Relaxed structures: Fm-3m Rh(111) on P21/m Pt6Si5(001)

7 cells of Rh(111) on 2 of Pt6Si5(001), with [12-3] along [010]; the film is strained by +0.4% and −0.9% in the plane and +0.3% along its normal. The learned potential PET-MAD placed the film on the substrate, for up to three pairs of terminations. DFT then relaxed up to 6 Å on each side of the interface, with the rest of the substrate held and the rest of the film rigid, and the same atoms of each slab alone.

The interface (Pt24Rh42Si20), relaxed in r2SCAN+rVV10:
86
Lattice="-7.0362 0 0 -3.5181 -6.1741 0 0 0 40.32" pbc="T T F"
Pt -7.907 -3.533 6.938
Pt -4.389 -3.533 6.938
Si -6.147 -1.994 6.928
Si -2.629 -1.994 6.928
Pt -9.669 -5.85 7.365
Pt -6.151 -5.85 7.365
Si -7.91 -5.225 8.936
Si -4.391 -5.225 8.936
Pt -4.397 -1.39 8.888
Pt -0.879 -1.39 8.888
Pt -6.152 -3.668 9.235
Pt -2.634 -3.668 9.235
Si -6.156 -1.727 10.591
Si -2.638 -1.727 10.591
Si -6.157 -4.484 11.433
Si -2.639 -4.484 11.433
Pt -4.399 -0.176 11.396
Pt -0.881 -0.176 11.396
Pt -6.157 -1.902 12.989
Pt -2.639 -1.902 12.989
Pt -7.916 -4.231 13.064
Pt -4.398 -4.231 13.064
Si -4.398 -0.448 13.893
Si -0.88 -0.448 13.893
Si -6.157 -3.55 14.752
Si -2.639 -3.55 14.752
Pt -7.925 -4.952 15.724
Pt -4.403 -4.957 15.745
Pt -6.137 -1.231 15.721
Pt -2.615 -1.235 15.737
Si -7.928 -2.572 16.789
Si -4.422 -2.61 16.775
Si -9.637 -5.763 17.574
Si -6.109 -5.807 17.686
Pt -7.854 -4.316 18.39
Pt -4.357 -4.325 18.437
Pt -6.296 -1.95 18.439
Pt -2.898 -1.9 18.471
Pt -9.453 -5.928 20.03
Pt -5.528 -6.121 20.236
Si -4.045 -1.266 20.485
Si -7.27 -1.782 20.631
Si -7.517 -4.556 20.694
Si -3.965 -3.997 20.729
Rh -9.31 -4.275 22.384
Rh -6.811 -3.31 22.446
Rh -4.293 -2.467 22.44
Rh -7.289 -6.021 22.533
Rh -1.774 -1.575 22.479
Rh -4.799 -5.12 22.612
Rh -6.3 -0.721 22.568
Rh -8.782 -5.699 24.737
Rh -3.776 -3.937 24.747
Rh -8.322 -3.055 24.684
Rh -5.778 -2.171 24.733
Rh -6.289 -4.806 24.765
Rh -3.271 -1.311 24.755
Rh -0.754 -0.417 24.75
Rh -3.276 -5.413 26.915
Rh -7.802 -4.52 26.912
Rh -5.286 -3.635 26.916
Rh -2.767 -2.764 26.915
Rh -7.304 -1.883 26.912
Rh -4.784 -0.994 26.923
Rh -2.268 -0.112 26.921
Rh -7.311 -5.986 29.113
Rh -4.798 -5.104 29.113
Rh -9.322 -4.222 29.113
Rh -6.809 -3.34 29.113
Rh -4.296 -2.458 29.113
Rh -1.783 -1.576 29.113
Rh -6.306 -0.694 29.113
Rh -8.827 -5.693 31.281
Rh -6.314 -4.811 31.281
Rh -3.801 -3.929 31.281
Rh -8.324 -3.046 31.281
Rh -5.811 -2.164 31.281
Rh -3.298 -1.282 31.281
Rh -0.785 -0.4 31.281
Rh -3.302 -5.393 33.425
Rh -7.826 -4.511 33.425
Rh -5.312 -3.629 33.425
Rh -2.8 -2.747 33.425
Rh -7.323 -1.865 33.425
Rh -4.81 -0.983 33.425
Rh -2.297 -0.101 33.425

The strained slab of Fm-3m Rh(111) alone (Rh42), relaxed in r2SCAN+rVV10:
42
Lattice="-7.0362 0 0 -3.5181 -6.1741 0 0 0 24" pbc="T T F"
Rh -7.321 -5.996 6.587
Rh -4.808 -5.114 6.587
Rh -9.331 -4.232 6.587
Rh -6.818 -3.35 6.587
Rh -4.305 -2.468 6.587
Rh -1.793 -1.586 6.587
Rh -6.315 -0.706 6.587
Rh -8.838 -5.697 8.73
Rh -6.325 -4.815 8.73
Rh -3.812 -3.933 8.73
Rh -8.335 -3.05 8.73
Rh -5.822 -2.168 8.73
Rh -3.31 -1.286 8.73
Rh -0.796 -0.405 8.73
Rh -3.316 -5.397 10.898
Rh -7.839 -4.514 10.897
Rh -5.326 -3.632 10.897
Rh -2.813 -2.751 10.898
Rh -7.336 -1.868 10.897
Rh -4.824 -0.987 10.898
Rh -2.31 -0.105 10.898
Rh -7.342 -5.979 13.101
Rh -4.829 -5.097 13.101
Rh -9.352 -4.215 13.101
Rh -6.839 -3.333 13.101
Rh -4.326 -2.451 13.101
Rh -1.813 -1.569 13.101
Rh -6.337 -0.687 13.101
Rh -8.857 -5.685 15.27
Rh -6.344 -4.803 15.27
Rh -3.831 -3.921 15.27
Rh -8.355 -3.039 15.27
Rh -5.842 -2.157 15.27
Rh -3.329 -1.275 15.27
Rh -0.816 -0.393 15.27
Rh -3.333 -5.386 17.413
Rh -7.856 -4.504 17.413
Rh -5.343 -3.622 17.413
Rh -2.83 -2.74 17.413
Rh -7.354 -1.858 17.413
Rh -4.841 -0.976 17.413
Rh -2.328 -0.094 17.413

The interface (Pt24Rh42Si20), relaxed in r2SCAN+rVV10:
86
Lattice="-7.0362 0 0 -3.5181 -6.1741 0 0 0 40.32" pbc="T T F"
Pt -7.912 -1.562 6.857
Pt -4.394 -1.562 6.857
Si -7.911 -5.386 6.979
Si -4.393 -5.386 6.979
Pt -6.153 -3.828 7.022
Pt -2.635 -3.828 7.022
Si -6.154 -1.814 8.395
Si -2.636 -1.814 8.395
Si -6.157 -4.603 9.23
Si -2.639 -4.603 9.23
Pt -4.4 -0.195 9.32
Pt -0.882 -0.195 9.32
Pt -6.157 -1.91 10.829
Pt -2.639 -1.91 10.829
Pt -7.918 -4.189 10.903
Pt -4.399 -4.189 10.903
Si -4.398 -0.448 11.751
Si -0.88 -0.448 11.751
Si -6.157 -3.55 12.61
Si -2.639 -3.55 12.61
Pt -7.916 -4.956 13.623
Pt -4.398 -4.956 13.623
Pt -6.157 -1.218 13.574
Pt -2.639 -1.218 13.574
Si -7.916 -2.625 14.588
Si -4.398 -2.625 14.588
Si -9.675 -5.726 15.446
Si -6.157 -5.726 15.446
Pt -7.905 -4.267 16.332
Pt -4.403 -4.266 16.344
Pt -2.655 -1.964 16.292
Pt -6.144 -1.938 16.29
Pt -6.136 -5.986 17.889
Pt -9.688 -5.941 17.887
Si -7.904 -1.598 17.961
Si -4.414 -1.546 17.992
Si -7.874 -4.382 18.725
Si -4.422 -4.33 18.755
Pt -7.854 -2.445 20.147
Pt -4.524 -2.38 20.186
Pt -6.154 -4.776 20.35
Pt -2.619 -4.595 20.288
Si -2.659 -0.991 20.494
Si -6.237 -0.735 20.657
Rh -2.747 -2.718 22.474
Rh -4.741 -0.939 22.52
Rh -7.794 -4.42 22.564
Rh -5.285 -3.582 22.61
Rh -7.284 -1.776 22.639
Rh -2.266 -0.012 22.621
Rh -3.279 -5.348 22.689
Rh -7.298 -5.909 24.77
Rh -4.772 -5.022 24.811
Rh -9.293 -4.143 24.785
Rh -6.785 -3.269 24.777
Rh -4.266 -2.39 24.755
Rh -1.775 -1.508 24.771
Rh -6.269 -0.622 24.81
Rh -8.789 -5.61 26.967
Rh -6.283 -4.73 26.971
Rh -3.768 -3.845 26.97
Rh -8.293 -2.969 26.959
Rh -5.775 -2.09 26.956
Rh -3.264 -1.2 26.958
Rh -0.754 -0.324 26.959
Rh -3.28 -5.312 29.164
Rh -7.803 -4.43 29.164
Rh -5.29 -3.548 29.164
Rh -2.777 -2.666 29.164
Rh -7.3 -1.784 29.164
Rh -4.787 -0.902 29.164
Rh -2.274 -0.02 29.164
Rh -7.308 -5.9 31.333
Rh -4.795 -5.018 31.333
Rh -9.318 -4.136 31.333
Rh -6.805 -3.254 31.333
Rh -4.292 -2.372 31.333
Rh -1.779 -1.49 31.333
Rh -6.303 -0.608 31.333
Rh -8.819 -5.601 33.477
Rh -6.307 -4.719 33.477
Rh -3.794 -3.837 33.477
Rh -8.317 -2.955 33.477
Rh -5.804 -2.073 33.477
Rh -3.291 -1.19 33.477
Rh -0.778 -0.308 33.477

The interface (Pt24Rh42Si20), relaxed in r2SCAN+rVV10:
86
Lattice="-7.0362 0 0 -3.5181 -6.1741 0 0 0 40.32" pbc="T T F"
Si -6.152 -2.916 6.732
Si -2.634 -2.916 6.732
Si -9.671 -5.461 7.302
Si -6.153 -5.461 7.302
Pt -4.393 -1.258 7.316
Pt -0.875 -1.258 7.316
Pt -7.918 -5.247 9.026
Pt -4.4 -5.247 9.026
Pt -6.155 -2.849 9.102
Pt -2.637 -2.849 9.102
Si -4.395 -1.377 9.865
Si -0.877 -1.377 9.865
Si -6.155 -4.529 10.764
Si -2.637 -4.529 10.764
Pt -7.916 -5.904 11.801
Pt -4.398 -5.904 11.801
Pt -6.157 -2.167 11.752
Pt -2.639 -2.167 11.752
Si -7.916 -3.573 12.766
Si -4.398 -3.573 12.766
Si -6.157 -0.5 13.624
Si -2.639 -0.5 13.624
Pt -7.916 -5.221 14.528
Pt -4.398 -5.221 14.528
Pt -6.157 -2.892 14.454
Pt -2.639 -2.892 14.454
Si -7.919 -2.606 16.096
Si -4.399 -2.613 16.084
Pt -6.154 -0.738 16.125
Pt -2.649 -0.745 16.104
Si -7.911 -5.368 16.949
Si -4.384 -5.375 16.932
Pt -7.91 -3.43 18.283
Pt -4.383 -3.436 18.257
Si -6.155 -1.903 18.537
Si -2.613 -1.889 18.497
Pt -6.108 -5.753 18.596
Pt -9.657 -5.751 18.664
Pt -4.401 -1.357 20.2
Pt -0.848 -1.322 20.308
Pt -6.236 -3.717 20.49
Pt -2.695 -3.56 20.495
Si -4.42 -5.159 20.672
Si -8.031 -5.273 20.835
Rh -2.491 -1.754 22.634
Rh -6.484 -5.256 22.727
Rh -4.492 -3.47 22.665
Rh -7.019 -2.571 22.743
Rh -4.999 -0.833 22.746
Rh -0.483 -0.015 22.721
Rh -9.012 -4.394 22.841
Rh -7.996 -5.572 24.944
Rh -3.504 -4.686 24.923
Rh -5.99 -3.783 24.898
Rh -8.499 -2.897 24.93
Rh -3.971 -2.037 24.898
Rh -6.487 -1.152 24.926
Rh -1.987 -0.285 24.902
Rh -9.52 -5.859 27.093
Rh -4.997 -4.979 27.094
Rh -7.508 -4.096 27.094
Rh -2.988 -3.211 27.094
Rh -5.495 -2.338 27.097
Rh -0.972 -1.45 27.103
Rh -3.479 -0.574 27.099
Rh -4 -6.153 29.298
Rh -6.513 -5.271 29.298
Rh -9.025 -4.389 29.298
Rh -4.502 -3.507 29.298
Rh -7.015 -2.625 29.298
Rh -2.492 -1.743 29.298
Rh -5.005 -0.861 29.298
Rh -8.028 -5.565 31.467
Rh -3.505 -4.683 31.467
Rh -6.018 -3.801 31.467
Rh -8.53 -2.918 31.467
Rh -4.007 -2.037 31.467
Rh -6.52 -1.155 31.467
Rh -1.997 -0.273 31.467
Rh -9.54 -5.864 33.61
Rh -5.016 -4.982 33.61
Rh -7.529 -4.1 33.61
Rh -3.006 -3.218 33.61
Rh -5.519 -2.336 33.61
Rh -0.996 -1.454 33.61
Rh -3.509 -0.572 33.61
